Relaxed structures: GaSb/InAs on InAs0.8125P0.1875(110)

Each layer is strained to the substrate's lattice, and an alloy is one quasirandom cell.

A superlattice of the two layers (As8Ga8In8Sb8), relaxed in r2SCAN:
32
Lattice="4.2766 0 0 0 6.048 0 0 0 34.6776" pbc="T T T"
Ga 0 0.116 1.041
Sb 2.138 4.64 1.124
Sb 0 1.62 3.228
Ga 2.138 3.148 3.29
Ga 0 0.124 5.407
Sb 2.138 4.645 5.455
Sb 0 1.619 7.587
Ga 2.138 3.145 7.625
Ga 0 0.121 9.759
Sb 2.138 4.643 9.796
Sb 0 1.622 11.929
Ga 2.138 3.148 11.975
Ga 0 0.124 14.093
Sb 2.138 4.645 14.154
Sb 0 1.617 16.259
Ga 2.138 3.14 16.34
As 2.138 4.425 18.425
In 0 5.954 18.482
As 0 1.389 20.647
In 2.138 2.91 20.592
As 2.138 4.41 22.763
In 0 5.935 22.806
In 2.138 2.913 24.929
As 0 1.389 24.964
As 2.138 4.413 27.094
In 0 5.937 27.129
As 0 1.386 29.296
In 2.138 2.911 29.252
As 2.138 4.413 31.411
In 0 5.934 31.467
As 0 1.401 33.633
In 2.138 2.93 33.577
